Relaxed structures: Pm-3m TiIr3(110) on Pm-3m TaIr3(110)

1 cell of TiIr3(110) on 1 of TaIr3(110), with [001] along [001]; the film is strained by +1.2% and +1.2% in the plane and −0.4% along its normal. The learned potential PET-MAD placed the film on the substrate, for up to three pairs of terminations. DFT then relaxed up to 6 Å on each side of the interface, with the rest of the substrate held and the rest of the film rigid, and the same atoms of each slab alone.

The interface (30 Ir, 5 Ta and 5 Ti atoms), relaxed in r2SCAN+rVV10:
40
Lattice="3.886 0 0 0 5.4956 0 0 0 40.32" pbc="T T F"
Ir 1.943 1.356 7.353
Ir 1.946 4.144 7.351
Ta 0.001 0.003 8.526
Ir 0.003 2.75 8.635
Ir 1.945 1.372 9.992
Ir 1.942 4.121 9.993
Ta 3.885 2.749 11.335
Ir 0 0.001 11.351
Ir 1.943 1.374 12.727
Ir 1.943 4.122 12.727
Ta 0 0 14.101
Ir 0 2.748 14.101
Ir 1.943 1.372 15.473
Ir 1.943 4.124 15.473
Ir 0 0 16.845
Ta 0 2.748 16.864
Ir 1.943 1.377 18.217
Ir 1.943 4.118 18.217
Ta 3.886 0 19.625
Ir 3.886 2.748 19.587
Ir 1.943 1.373 20.956
Ir 1.943 4.122 20.956
Ir 3.885 5.495 22.316
Ti 3.885 2.749 22.353
Ir 1.943 1.38 23.664
Ir 1.943 4.116 23.664
Ti 3.885 -0.001 25.027
Ir 3.885 2.748 25.03
Ir 1.942 1.375 26.364
Ir 1.943 4.12 26.367
Ir 3.885 0 27.718
Ti 3.885 2.747 27.718
Ir 1.943 1.374 29.073
Ir 1.943 4.12 29.072
Ti 3.883 0.001 30.392
Ir 0 2.747 30.419
Ir 1.943 1.373 31.823
Ir 1.945 4.117 31.825
Ti 0.002 2.749 32.922
Ir 0.002 5.492 32.959

The strained slab of Pm-3m TiIr3(110) alone (15 Ir and 5 Ti atoms), relaxed in r2SCAN+rVV10:
20
Lattice="3.886 0 0 0 5.4956 0 0 0 25.6" pbc="T T F"
Ir 1.941 1.431 6.866
Ir 1.941 4.066 6.867
Ir 3.884 0.001 8.112
Ti 3.884 2.749 8.127
Ir 1.941 1.364 9.449
Ir 1.941 4.132 9.45
Ti 3.884 0 10.826
Ir 3.884 2.748 10.815
Ir 1.941 1.375 12.143
Ir 1.941 4.12 12.146
Ir 3.884 0 13.496
Ti 3.884 2.747 13.497
Ir 1.942 1.374 14.852
Ir 1.942 4.121 14.851
Ti 3.882 0.002 16.17
Ir 3.884 2.747 16.197
Ir 1.941 1.374 17.602
Ir 1.943 4.118 17.604
Ti 0.001 2.75 18.7
Ir 0.001 5.492 18.738

The interface (30 Ir, 5 Ta and 5 Ti atoms), relaxed in r2SCAN+rVV10:
40
Lattice="3.886 0 0 0 5.4956 0 0 0 40.32" pbc="T T F"
Ir 0 5.491 7.34
Ta 0.001 2.75 7.367
Ir 1.942 1.389 8.519
Ir 1.943 4.103 8.52
Ta 3.884 0 9.956
Ir 3.885 2.747 9.957
Ir 1.943 1.374 11.339
Ir 1.943 4.12 11.341
Ir 0 0 12.72
Ta 0 2.748 12.72
Ir 1.943 1.374 14.094
Ir 1.943 4.122 14.094
Ta 0 0 15.493
Ir 0 2.748 15.45
Ir 1.943 1.371 16.826
Ir 1.943 4.124 16.826
Ir 0 -0.001 18.202
Ta 3.885 2.748 18.254
Ir 1.943 1.372 19.577
Ir 1.943 4.122 19.577
Ir 3.886 2.747 20.941
Ti 3.885 5.495 20.971
Ir 1.943 1.358 22.285
Ir 1.943 4.136 22.285
Ti 3.885 2.747 23.65
Ir 3.885 5.494 23.64
Ir 1.943 1.38 24.989
Ir 1.943 4.114 24.989
Ir 3.885 2.747 26.335
Ti 3.885 5.494 26.336
Ir 1.942 1.374 27.686
Ir 1.943 4.119 27.689
Ir 0.001 0 29.026
Ti 0 2.751 29.049
Ir 1.944 1.367 30.382
Ir 1.941 4.128 30.381
Ti 0.004 0.008 31.744
Ir 0.002 2.751 31.756
Ir 1.943 1.333 32.97
Ir 1.946 4.172 32.968

The strained slab of Pm-3m TiIr3(110) alone (15 Ir and 5 Ti atoms), relaxed in r2SCAN+rVV10:
20
Lattice="3.886 0 0 0 5.4956 0 0 0 25.6" pbc="T T F"
Ir 3.885 2.745 6.884
Ti 3.885 5.495 6.902
Ir 1.942 1.381 8.005
Ir 1.942 4.11 8.006
Ti 3.885 2.747 9.448
Ir 3.885 5.493 9.391
Ir 1.942 1.376 10.748
Ir 1.942 4.115 10.748
Ir 3.885 2.746 12.104
Ti 3.885 5.493 12.104
Ir 1.941 1.373 13.454
Ir 1.942 4.118 13.458
Ti 3.885 2.75 14.818
Ir 0 5.494 14.795
Ir 1.94 4.128 16.149
Ir 1.943 1.366 16.151
Ti 0.003 0.007 17.512
Ir 0.001 2.75 17.525
Ir 1.942 1.332 18.739
Ir 1.946 4.171 18.737

The interface (30 Ir, 5 Ta and 5 Ti atoms), relaxed in r2SCAN+rVV10:
40
Lattice="3.886 0 0 0 5.4956 0 0 0 40.32" pbc="T T F"
Ir 1.943 1.356 7.309
Ir 1.946 4.144 7.307
Ta 0.001 0.003 8.482
Ir 0.003 2.75 8.591
Ir 1.945 1.372 9.948
Ir 1.942 4.121 9.949
Ir 0 0.001 11.307
Ta 3.885 2.749 11.29
Ir 1.943 1.374 12.683
Ir 1.943 4.122 12.683
Ta 0 0 14.057
Ir 0 2.748 14.057
Ir 1.943 1.373 15.438
Ir 1.943 4.122 15.432
Ta 0 2.747 16.809
Ir 0 5.476 16.797
Ir 1.943 1.342 18.193
Ir 1.943 4.096 18.203
Ta 0 5.474 19.507
Ir 0 2.698 19.603
Ir 1.943 1.197 20.898
Ti 1.943 3.869 21.12
Ir 0 2.553 22.325
Ir 0 5.275 22.302
Ti 1.943 1.152 23.715
Ir 1.943 3.924 23.697
Ir 0 2.516 25.034
Ir 0 5.287 25.043
Ir 1.943 1.17 26.386
Ti 1.943 3.917 26.387
Ir 0 2.542 27.74
Ir 3.886 5.293 27.737
Ti 1.943 1.174 29.1
Ir 1.944 3.918 29.077
Ir 3.884 2.552 30.431
Ir 0.001 5.285 30.433
Ir 1.945 1.174 31.807
Ti 1.947 3.927 31.795
Ir 0.004 2.595 33.019
Ir 0.001 5.251 33.021
